Relaxed point defects in NdTbCs2Te4 (P2/c)

Each is one defect in a periodic cell, named by the atoms that it adds and removes. Nearby atoms may have rearranged, and its site needn't be the most stable one. Unless it was free, the lattice is the bulk crystal's, which may come from another functional.

Te in place of one Cs atom (Cs11Nd6Tb6Te25, charge -2, atomic moments summing to 0.6 μB), loosely relaxed in r2SCAN:
48
Lattice="2.2778 9.2167 -7.6453 9.3208 -9.2167 -0.0013 -7.043 -9.2167 -7.644" pbc="T T T"
Nd 3.986 -8.045 -13.402
Cs -0.66 -5.784 -13.424
Cs -0.743 -1.083 -13.276
Te 5.158 -5.7 -11.587
Te -4.126 -1.18 -11.599
Te -3.988 -5.604 -11.541
Te 1.487 -8.038 -11.397
Te 1.43 -3.479 -11.298
Te 1.483 1.257 -11.232
Cs 7.668 -3.246 -9.914
Tb 2.875 -14.945 -9.566
Nd 2.686 -10.42 -9.607
Tb 2.737 -5.753 -9.591
Tb 2.942 3.456 -9.55
Cs -1.793 -7.967 -9.548
Nd 2.821 -1.173 -9.532
Cs -1.934 1 -9.242
Cs -2.011 -3.164 -9.085
Te 3.865 -8.043 -7.942
Te 4.286 1.159 -7.87
Te 3.853 -12.671 -7.769
Te 4.156 -3.564 -7.838
Te -5.121 -7.936 -7.748
Te 4.183 5.724 -7.739
Te 0.403 -15.027 -7.593
Te 0.262 -10.439 -7.502
Te 0.403 -5.643 -7.491
Te 9.835 -1.209 -7.533
Te 0.534 3.508 -7.545
Te 0.557 -1.144 -7.342
Cs 6.437 -1.247 -5.892
Tb 1.539 -12.716 -5.752
Nd 1.596 -8.075 -5.759
Cs 6.366 -6.338 -5.8
Tb 1.75 5.754 -5.756
Cs -2.995 -5.21 -5.655
Tb 1.828 -3.471 -5.723
Nd 1.874 1.222 -5.719
Te 6.254 -10.377 -5.352
Te 2.792 -10.457 -4.092
Te 3.01 -5.815 -4.002
Te 3.157 -1.179 -3.996
Te 8.609 -3.585 -3.828
Te -0.418 -3.488 -3.632
Te -0.462 1.186 -3.63
Cs 5.359 -8.352 -2.289
Cs 5.245 -3.578 -1.993
Nd 0.722 -1.135 -1.902

Te in place of one Nd atom (Cs12Nd5Tb6Te25, charge -1), loosely relaxed in r2SCAN:
48
Lattice="2.2778 9.2167 -7.6453 9.3208 -9.2167 -0.0013 -7.043 -9.2167 -7.644" pbc="T T T"
Cs -0.606 -5.738 -13.438
Cs -0.687 -1.138 -13.434
Te 3.753 -8.129 -13.264
Te 5.055 -5.79 -11.728
Te -4.1 -5.872 -11.562
Te -3.766 -1.685 -11.406
Te 1.503 -8.043 -11.269
Te 1.577 -3.472 -11.343
Te 1.59 1.2 -11.328
Nd 3.019 -10.403 -9.67
Cs -1.834 1.06 -9.685
Tb 2.846 -5.725 -9.57
Cs 7.475 -3.516 -9.569
Nd 2.842 -1.157 -9.581
Tb 2.852 3.468 -9.567
Tb 2.749 -14.914 -9.532
Cs -1.917 -8.09 -9.461
Cs -1.737 -3.752 -9.395
Te 4.185 -7.985 -7.862
Te 0.311 -14.51 -7.835
Te 4.091 -3.497 -7.77
Te 4.122 1.196 -7.831
Te 4.13 5.702 -7.824
Te 4.094 -12.719 -7.744
Te -5.413 -7.988 -7.667
Te 0.461 3.497 -7.556
Te 0.49 -10.303 -7.546
Te 0.515 -5.785 -7.462
Te 0.41 -1.243 -7.5
Te 9.795 -1.214 -7.32
Tb 1.623 -12.65 -5.87
Cs 6.368 -10.356 -5.781
Cs 6.338 -1.131 -5.752
Nd 1.656 1.16 -5.771
Nd 1.79 -8.097 -5.727
Cs -3.019 -5.779 -5.696
Cs 6.386 -5.74 -5.722
Tb 1.695 -3.476 -5.722
Tb 1.847 5.673 -5.642
Te 3.021 -10.45 -3.982
Te 2.914 -1.165 -4.017
Te 2.977 -5.701 -3.935
Te 8.698 -3.452 -3.789
Te 8.573 -8.03 -3.662
Te -0.706 -3.493 -3.693
Cs 5.196 -3.222 -2.078
Nd 0.526 -1.133 -1.857
Cs 5.288 -8.013 -1.793

Te in place of one Nd atom (Cs12Nd5Tb6Te25, charge -3), loosely relaxed in r2SCAN:
48
Lattice="2.2778 9.2167 -7.6453 9.3208 -9.2167 -0.0013 -7.043 -9.2167 -7.644" pbc="T T T"
Cs -0.64 -1.123 -13.479
Cs -0.499 -5.791 -13.416
Te 2.364 -8.762 -12.913
Te -4.046 -5.841 -11.622
Te 5.233 -5.606 -11.594
Te -3.78 -1.537 -11.572
Te 1.67 -3.375 -11.372
Te 1.624 1.236 -11.373
Te 1.109 -7.567 -10.653
Nd 2.871 -10.163 -10.004
Cs -1.83 1.094 -9.762
Tb 3.042 -5.558 -9.553
Cs 7.529 -3.488 -9.606
Nd 2.894 -1.088 -9.606
Tb 2.902 3.485 -9.599
Tb 2.856 -14.953 -9.479
Cs -1.705 -3.717 -9.538
Cs -2.1 -8.188 -9.362
Te 4.13 -12.609 -7.883
Te 4.238 -7.966 -7.909
Te -5.309 -8.004 -7.772
Te 4.164 1.229 -7.828
Te 4.211 5.67 -7.834
Te 4.143 -3.372 -7.713
Te 0.476 -14.671 -7.649
Te 9.774 -1.555 -7.599
Te 0.507 3.424 -7.604
Te 0.54 -10.347 -7.549
Te 0.441 -1.221 -7.525
Te 0.528 -5.681 -7.424
Tb 1.797 -12.674 -5.821
Cs 6.389 -10.359 -5.812
Nd 1.817 -8.066 -5.814
Cs 6.432 -5.756 -5.78
Cs -3.046 -5.736 -5.789
Nd 1.691 1.161 -5.762
Tb 1.718 -3.471 -5.714
Tb 1.847 5.695 -5.712
Cs 6.296 -1.16 -5.632
Te 3.086 -10.318 -3.979
Te 2.939 -1.197 -4.013
Te 3.047 -5.713 -3.948
Te 8.717 -3.547 -3.792
Te 8.596 -8.035 -3.676
Te -0.657 -3.496 -3.719
Cs 5.307 -3.325 -2.022
Nd 0.593 -1.102 -1.83
Cs 5.406 -8.087 -1.619

Te in place of one Nd atom (Cs12Nd5Tb6Te25, charge -2, atomic moments summing to 0.6 μB), loosely relaxed in r2SCAN:
48
Lattice="2.2778 9.2167 -7.6453 9.3208 -9.2167 -0.0013 -7.043 -9.2167 -7.644" pbc="T T T"
Cs -0.646 -1.102 -13.475
Cs -0.601 -5.663 -13.422
Te 2.929 -8.861 -12.741
Te -4.071 -5.812 -11.607
Te 5.201 -5.62 -11.569
Te -3.804 -1.552 -11.576
Te 1.606 1.239 -11.361
Te 1.637 -3.383 -11.347
Te 1.191 -7.664 -10.853
Nd 2.861 -10.291 -9.836
Cs -1.839 1.104 -9.736
Cs 7.5 -3.492 -9.623
Nd 2.898 -1.083 -9.6
Tb 2.886 3.497 -9.61
Tb 2.813 -14.988 -9.47
Tb 3.005 -5.55 -9.532
Cs -1.733 -3.662 -9.504
Cs -2.03 -8.118 -9.388
Te 4.1 -12.645 -7.853
Te 4.19 -7.98 -7.911
Te -5.275 -8.014 -7.796
Te 4.172 1.247 -7.833
Te 4.15 5.704 -7.83
Te 4.157 -3.353 -7.7
Te 0.429 -14.775 -7.606
Te 9.745 -1.485 -7.589
Te 0.492 3.426 -7.6
Te 0.507 -10.37 -7.528
Te 0.532 -5.697 -7.469
Te 0.447 -1.202 -7.523
Tb 1.741 -12.72 -5.801
Cs 6.381 -10.357 -5.816
Nd 1.79 -8.07 -5.799
Cs 6.41 -5.751 -5.794
Cs -3.056 -5.736 -5.754
Nd 1.714 1.161 -5.764
Tb 1.72 -3.449 -5.727
Cs 6.441 -1.02 -5.655
Tb 1.783 5.656 -5.726
Te 3.057 -10.351 -4.011
Te 3.016 -5.703 -3.97
Te 3.006 -1.19 -4.033
Te 8.674 -3.557 -3.773
Te 8.604 -8.033 -3.692
Te -0.662 -3.476 -3.724
Cs 5.283 -3.362 -1.989
Nd 0.629 -1.084 -1.881
Cs 5.333 -8.045 -1.827

Te in place of one Tb atom (Cs12Nd6Tb5Te25, charge -1), relaxed in r2SCAN:
48
Lattice="2.2778 9.2167 -7.6453 9.3208 -9.2167 -0.0013 -7.043 -9.2167 -7.644" pbc="T T T"
Cs -0.597 -5.745 -13.393
Nd 4.067 -8.086 -13.2
Cs -0.723 -1.178 -13.214
Te -4.083 -5.689 -11.698
Te -4.127 -1.282 -11.565
Te 5.277 -5.901 -11.438
Te 1.535 -8.079 -11.285
Te 1.606 -3.542 -11.294
Te 1.554 1.207 -11.192
Tb 2.921 -15.043 -9.691
Cs -1.893 -7.83 -9.642
Tb 2.855 -5.76 -9.576
Cs -1.641 -3.475 -9.631
Cs 7.433 -3.443 -9.604
Nd 2.892 -1.245 -9.624
Nd 2.698 -10.51 -9.462
Tb 2.836 3.47 -9.506
Cs -1.841 1.034 -9.434
Te 4.442 -12.853 -7.972
Te 4.058 -8.134 -7.783
Te -5.189 -8.028 -7.814
Te 4.143 1.207 -7.794
Te 0.51 -15.057 -7.663
Te 4.101 -3.529 -7.724
Te 4.092 5.737 -7.727
Te 0.137 -9.96 -7.487
Te 0.469 -5.688 -7.452
Te 9.72 -1.136 -7.467
Te 0.423 3.513 -7.527
Te 0.433 -1.201 -7.444
Te 1.661 -12.509 -7.036
Cs 6.314 -5.841 -5.772
Nd 1.711 1.145 -5.791
Tb 1.657 5.783 -5.772
Cs 6.329 -10.445 -5.713
Tb 1.702 -3.449 -5.721
Cs 6.348 -1.179 -5.745
Nd 1.753 -7.982 -5.601
Cs -2.958 -5.834 -5.629
Te 2.981 -1.148 -3.975
Te 3.036 -10.251 -3.918
Te 2.967 -5.61 -3.86
Te 8.607 -8.065 -3.681
Te 8.593 -3.58 -3.738
Te -0.679 -3.498 -3.662
Cs 5.198 -8.021 -1.917
Cs 5.226 -3.333 -1.855
Nd 0.56 -1.164 -1.886

Te in place of one Tb atom (Cs12Nd6Tb5Te25, charge -3), relaxed in r2SCAN:
48
Lattice="2.2778 9.2167 -7.6453 9.3208 -9.2167 -0.0013 -7.043 -9.2167 -7.644" pbc="T T T"
Cs -0.366 -5.614 -13.471
Cs -0.575 -1.274 -13.291
Nd 4.082 -8.064 -13.235
Te -4.107 -5.676 -11.777
Te -4.109 -1.301 -11.58
Te 5.337 -5.939 -11.384
Te 1.596 -8.092 -11.251
Te 1.572 1.183 -11.173
Te 1.633 -3.548 -11.098
Cs -1.929 -7.658 -9.845
Tb 2.95 -15.005 -9.572
Cs -1.726 -3.474 -9.644
Cs 7.457 -3.479 -9.609
Nd 2.926 -1.23 -9.55
Tb 2.899 -5.805 -9.535
Cs -1.825 0.931 -9.452
Tb 2.849 3.453 -9.489
Nd 2.616 -10.646 -9.239
Te 4.414 -12.91 -7.971
Te -5.103 -8.128 -7.82
Te 0.584 -15.273 -7.688
Te 0.078 -9.469 -7.651
Te 4.108 -8.168 -7.722
Te 4.155 -3.533 -7.664
Te 4.183 1.241 -7.74
Te 4.102 5.714 -7.749
Te 0.415 3.5 -7.563
Te 9.735 -1.196 -7.493
Te 0.514 -5.654 -7.422
Te 0.441 -1.223 -7.419
Te 0.638 -12.231 -7.191
Nd 1.686 1.175 -5.788
Cs 6.281 -10.563 -5.737
Cs -2.958 -5.869 -5.692
Cs 6.362 -5.877 -5.727
Tb 1.719 -3.46 -5.708
Cs 6.41 -1.127 -5.71
Tb 1.669 5.814 -5.746
Nd 1.807 -8.008 -5.558
Te 2.984 -1.122 -4.012
Te 2.977 -5.626 -3.852
Te 3.067 -10.246 -3.83
Te 8.621 -8.095 -3.693
Te 8.612 -3.585 -3.747
Te -0.673 -3.531 -3.666
Cs 5.192 -3.307 -2.015
Cs 5.243 -8.047 -1.906
Nd 0.571 -1.167 -1.902

Te in place of one Tb atom (Cs12Nd6Tb5Te25, charge -2, atomic moments summing to 0.6 μB), relaxed in r2SCAN:
48
Lattice="2.2778 9.2167 -7.6453 9.3208 -9.2167 -0.0013 -7.043 -9.2167 -7.644" pbc="T T T"
Cs -0.569 -5.723 -13.393
Nd 4.029 -8.034 -13.278
Cs -0.719 -1.202 -13.221
Te -4.121 -5.695 -11.711
Te -4.122 -1.268 -11.615
Te 5.292 -5.921 -11.427
Te 1.543 -8.059 -11.288
Te 1.611 -3.533 -11.263
Te 1.551 1.193 -11.189
Cs -1.919 -7.759 -9.703
Tb 2.857 -15.035 -9.609
Tb 2.862 -5.758 -9.584
Cs -1.682 -3.461 -9.641
Cs 7.435 -3.471 -9.605
Nd 2.88 -1.242 -9.592
Nd 2.748 -10.487 -9.469
Tb 2.843 3.455 -9.5
Cs -1.839 1.002 -9.442
Te 4.469 -12.952 -8.02
Te -5.175 -8.086 -7.82
Te 4.074 -8.118 -7.761
Te 4.141 1.207 -7.771
Te 0.484 -15.129 -7.653
Te 4.108 -3.534 -7.709
Te 4.1 5.713 -7.74
Te 0.036 -9.819 -7.57
Te 9.726 -1.195 -7.48
Te 0.42 3.486 -7.537
Te 0.479 -5.686 -7.447
Te 0.427 -1.218 -7.419
Te 1.702 -12.125 -7.067
Nd 1.701 1.143 -5.763
Tb 1.663 5.774 -5.765
Cs 6.272 -10.52 -5.73
Cs 6.332 -5.852 -5.743
Tb 1.708 -3.469 -5.707
Cs 6.365 -1.165 -5.739
Nd 1.751 -8.01 -5.602
Cs -2.966 -5.874 -5.645
Te 3.006 -1.176 -3.97
Te 2.975 -5.629 -3.854
Te 3.045 -10.208 -3.835
Te 8.592 -8.099 -3.693
Te 8.601 -3.567 -3.749
Te -0.686 -3.528 -3.67
Cs 5.229 -8.028 -1.884
Nd 0.559 -1.18 -1.899
Cs 5.295 -3.364 -1.806

Cs in place of one Te atom (Cs13Nd6Tb6Te23, charge +3), loosely relaxed in r2SCAN:
48
Lattice="2.2778 9.2167 -7.6453 9.3208 -9.2167 -0.0013 -7.043 -9.2167 -7.644" pbc="T T T"
Nd 4.065 -8.087 -13.416
Cs -0.65 -5.747 -13.378
Cs -0.633 -1.184 -13.373
Te -4.053 -5.761 -11.569
Te -4.022 -1.211 -11.629
Te 1.463 -8.27 -11.47
Te 5.188 -5.7 -11.471
Te 1.532 1.502 -11.493
Te 1.702 -3.486 -11.182
Tb 2.609 -6.15 -9.912
Nd 2.619 -0.729 -9.897
Cs -1.815 -3.48 -9.565
Cs -1.763 1.104 -9.583
Tb 2.883 -14.981 -9.535
Nd 2.897 -10.471 -9.548
Cs -1.791 -8.073 -9.51
Cs 7.521 -3.466 -9.466
Tb 2.899 3.515 -9.435
Te 4.171 -7.873 -7.918
Te 4.151 1.102 -7.875
Te -5.13 -8.019 -7.791
Te 4.099 -12.699 -7.739
Cs 4.024 -3.528 -7.742
Te 4.143 5.701 -7.715
Te 0.643 -5.585 -7.555
Te 0.522 -14.923 -7.468
Te 0.603 -1.32 -7.493
Te 0.497 3.454 -7.498
Te 0.498 -10.367 -7.426
Te 9.782 -1.216 -7.44
Cs 6.37 -10.307 -5.784
Nd 1.825 -7.983 -5.813
Cs -3.038 -5.654 -5.793
Tb 1.726 -12.663 -5.704
Cs 6.425 -1.2 -5.701
Nd 1.761 1.129 -5.7
Tb 1.753 5.718 -5.687
Cs 6.54 -5.94 -5.563
Tb 1.248 -3.463 -5.344
Te 2.979 -5.589 -4.001
Te 2.996 -1.329 -4.049
Te 2.98 -10.377 -3.885
Te 8.671 -3.529 -3.678
Te 8.681 -8.081 -3.611
Te -0.911 -3.472 -3.444
Cs 5.29 -8.007 -1.873
Cs 5.287 -3.438 -1.833
Nd 0.63 -1.133 -1.796

Cs in place of one Nd atom (Cs13Nd5Tb6Te24, charge -2), relaxed in r2SCAN:
48
Lattice="2.2778 9.2167 -7.6453 9.3208 -9.2167 -0.0013 -7.043 -9.2167 -7.644" pbc="T T T"
Cs 3.991 -8.077 -13.377
Cs -0.597 -5.768 -13.383
Cs -0.749 -1.133 -13.403
Te -4.084 -5.768 -11.665
Te 5.244 -5.463 -11.409
Te -3.954 -1.51 -11.449
Te 1.562 -3.472 -11.319
Te 1.547 1.192 -11.289
Te 1.403 -7.995 -11.017
Tb 2.842 -14.961 -9.577
Nd 2.858 -10.373 -9.561
Cs -1.812 -8.075 -9.559
Cs 7.504 -3.468 -9.57
Cs -1.882 1.115 -9.615
Tb 2.847 3.468 -9.574
Tb 2.845 -5.737 -9.531
Cs -1.799 -3.652 -9.474
Nd 2.844 -1.167 -9.549
Te -5.03 -8.019 -8.101
Te 4.157 -8.012 -7.778
Te 4.148 1.203 -7.836
Te 4.132 5.691 -7.809
Te 0.389 -14.644 -7.728
Te 4.085 -12.732 -7.73
Te 4.091 -3.452 -7.721
Te 9.707 -1.476 -7.665
Te 0.456 3.44 -7.572
Te 0.388 -1.215 -7.498
Te 0.423 -10.37 -7.413
Te 0.47 -5.718 -7.441
Cs 6.386 -5.717 -5.755
Nd 1.694 1.163 -5.772
Tb 1.73 5.737 -5.753
Tb 1.689 -12.681 -5.732
Cs 6.354 -10.402 -5.728
Nd 1.721 -8.054 -5.709
Cs -3.049 -5.826 -5.726
Tb 1.704 -3.464 -5.733
Cs 6.462 -1.075 -5.736
Te 2.982 -1.193 -4.078
Te 2.998 -10.358 -3.963
Te 2.98 -5.702 -3.926
Te 8.655 -3.472 -3.758
Te 8.582 -8.021 -3.702
Te -0.679 -3.538 -3.743
Cs 5.212 -3.28 -2.001
Cs 5.296 -8.036 -1.866
Nd 0.566 -1.163 -1.929

Cs in place of one Tb atom (Cs13Nd6Tb5Te24, charge -2), relaxed in r2SCAN:
48
Lattice="2.2778 9.2167 -7.6453 9.3208 -9.2167 -0.0013 -7.043 -9.2167 -7.644" pbc="T T T"
Nd 4.016 -8.049 -13.396
Cs -0.57 -5.682 -13.411
Cs -0.6 -1.178 -13.369
Te -4.088 -5.711 -11.696
Te -4.052 -1.238 -11.728
Te 1.586 -7.988 -11.35
Te 5.343 -6.06 -11.334
Te 1.53 1.205 -11.249
Te 1.414 -3.51 -11.017
Cs -1.831 -7.832 -9.675
Tb 2.858 -14.991 -9.615
Nd 2.838 -10.389 -9.584
Cs 7.444 -3.485 -9.584
Cs -1.81 -3.448 -9.564
Tb 2.856 -5.765 -9.52
Nd 2.849 -1.166 -9.518
Tb 2.847 3.465 -9.547
Cs -1.792 0.936 -9.448
Te 4.291 -12.746 -8.105
Te -5.146 -8.049 -7.863
Te 0.436 -15.225 -7.768
Te 4.112 -8.078 -7.761
Te 4.14 1.246 -7.781
Te 4.114 5.718 -7.789
Te 0.297 -10.054 -7.732
Te 4.114 -3.502 -7.707
Te 0.436 3.478 -7.554
Te 9.746 -1.241 -7.514
Te 0.458 -5.676 -7.439
Te 0.425 -1.211 -7.387
Cs 6.389 -1.111 -5.751
Tb 1.699 5.749 -5.784
Cs 1.712 -12.671 -5.74
Cs 6.274 -10.47 -5.733
Nd 1.68 -8.052 -5.72
Cs -3.025 -5.756 -5.732
Cs 6.35 -5.815 -5.725
Tb 1.719 -3.471 -5.693
Nd 1.714 1.158 -5.748
Te 3.025 -1.177 -3.98
Te 2.958 -5.671 -3.91
Te 3.05 -10.102 -3.757
Te 8.628 -3.513 -3.766
Te 8.606 -8.084 -3.719
Te -0.7 -3.512 -3.689
Cs 5.235 -8.055 -1.906
Cs 5.297 -3.43 -1.889
Nd 0.573 -1.165 -1.932

Nd in place of one Te atom (Cs12Nd7Tb6Te23, charge +1), relaxed in r2SCAN:
48
Lattice="2.2778 9.2167 -7.6453 9.3208 -9.2167 -0.0013 -7.043 -9.2167 -7.644" pbc="T T T"
Cs -0.599 -1.032 -13.577
Nd 4.02 -8.032 -13.457
Cs -0.613 -5.826 -13.394
Te 5.276 -5.68 -11.714
Te -3.944 -1.172 -11.721
Te -4.032 -5.734 -11.611
Te 1.549 -3.255 -11.605
Te 1.671 -8.058 -11.243
Te 1.227 1.17 -10.924
Tb 2.731 -5.482 -9.999
Nd 2.93 -10.616 -9.81
Tb 2.909 -15.032 -9.591
Cs -1.764 -8.094 -9.634
Cs -1.738 -3.452 -9.625
Cs 7.517 -3.563 -9.483
Nd 2.823 -1.214 -9.491
Tb 2.832 3.438 -9.495
Cs -2.081 1.241 -9.374
Te -5.146 -8.017 -7.873
Te 4.182 -12.711 -7.847
Te 4.179 1.15 -7.824
Te 4.186 5.681 -7.801
Te 4.022 -3.808 -7.743
Te 0.506 -14.881 -7.58
Te 0.455 -5.797 -7.565
Te 0.805 -10.15 -7.533
Te 9.784 -1.219 -7.479
Te 0.483 3.489 -7.462
Te 0.377 -1.216 -7.419
Nd 3.216 -7.124 -7.238
Tb 1.822 -12.637 -5.802
Cs 6.38 -1.214 -5.801
Tb 1.819 5.715 -5.808
Cs 6.337 -10.433 -5.65
Cs 6.518 -5.86 -5.67
Cs -2.92 -5.778 -5.734
Tb 1.619 -3.451 -5.744
Nd 1.762 1.125 -5.733
Nd 1.347 -8.254 -5.13
Te 2.951 -5.768 -4.056
Te 3.036 -1.267 -4.022
Te 3.031 -10.557 -3.825
Te 8.662 -3.576 -3.8
Te 8.644 -8.061 -3.655
Te -0.677 -3.553 -3.655
Cs 5.257 -8.07 -1.95
Cs 5.295 -3.414 -1.911
Nd 0.603 -1.201 -1.931

Nd in place of one Te atom (Cs12Nd7Tb6Te23, charge +3), relaxed in r2SCAN:
48
Lattice="2.2778 9.2167 -7.6453 9.3208 -9.2167 -0.0013 -7.043 -9.2167 -7.644" pbc="T T T"
Nd 4.018 -8.175 -13.54
Cs -0.635 -1.138 -13.371
Cs -0.614 -5.619 -13.3
Te 5.423 -5.807 -11.771
Te 1.375 -8.391 -11.607
Te -4.029 -1.189 -11.629
Te -4.029 -5.686 -11.549
Te 1.563 1.411 -11.377
Te 1.928 -3.491 -10.976
Tb 2.924 -6.252 -10.36
Nd 2.913 -0.717 -9.794
Nd 2.826 -10.446 -9.622
Cs -1.76 -3.393 -9.612
Tb 2.882 -14.944 -9.546
Cs -1.778 -8.081 -9.545
Cs -1.753 1.041 -9.517
Tb 2.837 3.574 -9.452
Cs 7.331 -3.557 -9.398
Te 4.076 -7.633 -7.935
Te 4.167 -12.65 -7.804
Te -5.142 -7.991 -7.825
Te 4.238 1.29 -7.834
Nd 2.726 -4.403 -7.719
Te 4.125 5.748 -7.739
Te 0.51 -14.885 -7.465
Te 0.213 -5.815 -7.469
Te 0.888 -1.442 -7.48
Te 9.661 -1.281 -7.455
Te 0.475 3.45 -7.495
Te 0.491 -10.423 -7.426
Cs 6.471 -10.267 -5.896
Tb 1.847 -12.66 -5.774
Nd 1.752 -8.033 -5.807
Cs -2.989 -5.658 -5.787
Cs 6.217 -1.399 -5.848
Nd 1.824 1.225 -5.672
Tb 1.736 5.73 -5.698
Cs 6.564 -5.833 -5.615
Tb 1.395 -3.137 -5.042
Te 2.982 -5.539 -4.192
Te 3.118 -10.337 -4
Te 3.035 -1.061 -3.785
Te 8.679 -8.034 -3.668
Te 8.642 -3.529 -3.705
Te -1.007 -3.451 -3.403
Cs 5.32 -7.944 -1.918
Cs 5.268 -3.47 -1.854
Nd 0.509 -1.083 -1.751

Nd in place of one Te atom (Cs12Nd7Tb6Te23, charge +5), relaxed in r2SCAN:
48
Lattice="2.2778 9.2167 -7.6453 9.3208 -9.2167 -0.0013 -7.043 -9.2167 -7.644" pbc="T T T"
Nd 4.129 -8.025 -13.486
Cs -0.739 -1.034 -13.497
Cs -0.596 -5.763 -13.355
Te -4.064 -5.711 -11.604
Te 5.309 -5.602 -11.605
Te 1.619 -3.068 -11.648
Te -4.016 -1.197 -11.648
Te 1.929 -7.97 -10.96
Te 1.207 1.192 -10.817
Tb 2.804 -5.099 -10.076
Nd 2.819 -10.978 -9.993
Cs -1.816 -8.059 -9.716
Tb 2.897 -15.116 -9.605
Cs -1.727 -3.467 -9.645
Cs 7.585 -3.364 -9.518
Tb 2.871 3.509 -9.364
Nd 2.915 -1.101 -9.322
Cs -2.035 1.121 -9.31
Nd 2.643 -7.938 -8.048
Te 4.203 -12.662 -7.869
Te -5.11 -8.018 -7.852
Te 4.106 -3.698 -7.802
Te 4.202 1.208 -7.732
Te 4.179 5.717 -7.749
Te 0.714 -10.179 -7.57
Te 0.633 -5.834 -7.572
Te 0.566 -14.853 -7.493
Te 0.45 3.471 -7.492
Te 0.447 -1.272 -7.424
Te 9.81 -1.152 -7.407
Tb 1.91 -12.612 -5.849
Cs 6.391 -1.245 -5.791
Tb 1.793 5.683 -5.842
Cs 6.348 -5.989 -5.74
Cs -2.919 -5.739 -5.745
Nd 1.733 1.153 -5.686
Tb 1.755 -3.423 -5.613
Cs 6.494 -10.557 -5.548
Nd 1.111 -8.025 -5.065
Te 3.001 -10.217 -4.081
Te 2.926 -5.837 -3.995
Te 3.042 -1.236 -3.978
Te 8.556 -3.817 -3.931
Te -0.594 -3.603 -3.654
Te 8.635 -8.096 -3.632
Cs 5.247 -3.52 -1.915
Nd 0.595 -1.206 -1.904
Cs 5.292 -8.017 -1.842

Nd in place of one Te atom (Cs12Nd7Tb6Te23, charge -1), loosely relaxed in r2SCAN:
48
Lattice="2.2778 9.2167 -7.6453 9.3208 -9.2167 -0.0013 -7.043 -9.2167 -7.644" pbc="T T T"
Nd 3.984 -8.076 -13.331
Cs -0.679 -5.713 -13.322
Cs -0.677 -1.116 -13.32
Te 1.248 -8.483 -11.64
Te -4.027 -1.21 -11.608
Te -4.083 -5.665 -11.513
Te 5.219 -5.7 -11.483
Te 1.544 1.359 -11.364
Te 1.649 -3.483 -11.205
Tb 2.656 -6.526 -9.941
Nd 2.807 -10.384 -9.572
Cs 7.705 -3.404 -9.597
Cs -1.8 1.139 -9.563
Tb 2.827 -14.934 -9.507
Cs -1.818 -3.402 -9.481
Nd 2.791 -0.902 -9.535
Tb 2.881 3.524 -9.537
Cs -1.761 -7.942 -9.447
Nd 3.505 -4.172 -8.743
Te 4.197 -8.179 -7.81
Te -5.154 -7.986 -7.757
Te 4.158 1.317 -7.752
Te 4.084 -12.714 -7.734
Te 4.117 5.761 -7.738
Te 0.841 -5.56 -7.55
Te 0.479 3.525 -7.52
Te 0.461 -14.902 -7.443
Te 0.402 -10.368 -7.401
Te 9.752 -1.206 -7.446
Te 0.447 -1.148 -7.377
Cs 6.209 -1.449 -5.958
Cs 6.404 -5.839 -5.764
Cs -2.867 -5.661 -5.831
Tb 1.713 -12.633 -5.706
Cs 6.336 -10.346 -5.697
Nd 1.788 -8.051 -5.694
Nd 1.72 1.241 -5.674
Tb 1.713 5.768 -5.7
Tb 1.717 -3.261 -5.504
Te 3.025 -10.429 -3.903
Te 3.028 -5.637 -3.938
Te 3.058 -1.05 -3.884
Te 8.612 -3.579 -3.722
Te -0.679 -3.418 -3.661
Te 8.583 -7.987 -3.614
Cs 5.278 -3.391 -1.88
Cs 5.243 -8.026 -1.837
Nd 0.58 -1.077 -1.824

Nd in place of one Te atom (Cs12Nd7Tb6Te23, charge -3), relaxed in r2SCAN:
48
Lattice="2.2778 9.2167 -7.6453 9.3208 -9.2167 -0.0013 -7.043 -9.2167 -7.644" pbc="T T T"
Cs -0.678 -5.705 -13.418
Nd 3.945 -8.06 -13.284
Cs -0.684 -1.126 -13.343
Te -4.065 -5.704 -11.571
Te -4.024 -1.174 -11.637
Te 5.21 -5.75 -11.546
Te 1.393 -8.024 -11.413
Te 1.638 1.183 -11.378
Te 1.561 -3.531 -11.349
Cs -1.581 1.119 -9.676
Nd 2.883 -1.218 -9.632
Tb 2.897 3.423 -9.609
Tb 2.847 -14.885 -9.52
Cs -1.815 -8.069 -9.502
Tb 2.726 -5.913 -9.539
Cs 7.474 -3.539 -9.539
Cs -1.845 -3.378 -9.529
Nd 2.867 -10.136 -9.411
Nd 4.438 -8.131 -7.828
Te -5.223 -8.014 -7.805
Te 4.089 -3.547 -7.781
Te 4.169 1.179 -7.834
Te 4.082 5.719 -7.767
Te 4.1 -12.736 -7.73
Te 0.443 -14.961 -7.535
Te 0.322 -10.479 -7.457
Te 0.347 -5.665 -7.508
Te 0.466 -1.19 -7.46
Te 9.723 -1.21 -7.48
Te 0.506 3.508 -7.506
Nd 1.802 -8.103 -5.919
Tb 1.728 -3.517 -5.774
Cs 6.347 -1.214 -5.76
Tb 1.698 -12.683 -5.737
Cs 6.435 -10.549 -5.693
Cs -2.977 -5.789 -5.693
Cs 6.433 -5.662 -5.674
Nd 1.738 1.166 -5.739
Tb 1.703 5.803 -5.667
Te 3.054 -10.481 -4
Te 2.993 -5.718 -3.965
Te 3.001 -1.204 -3.987
Te 8.627 -8.014 -3.654
Te -0.658 -3.524 -3.667
Te 8.661 -3.423 -3.641
Cs 5.231 -8.094 -1.999
Cs 5.231 -3.484 -1.921
Nd 0.571 -1.151 -1.895
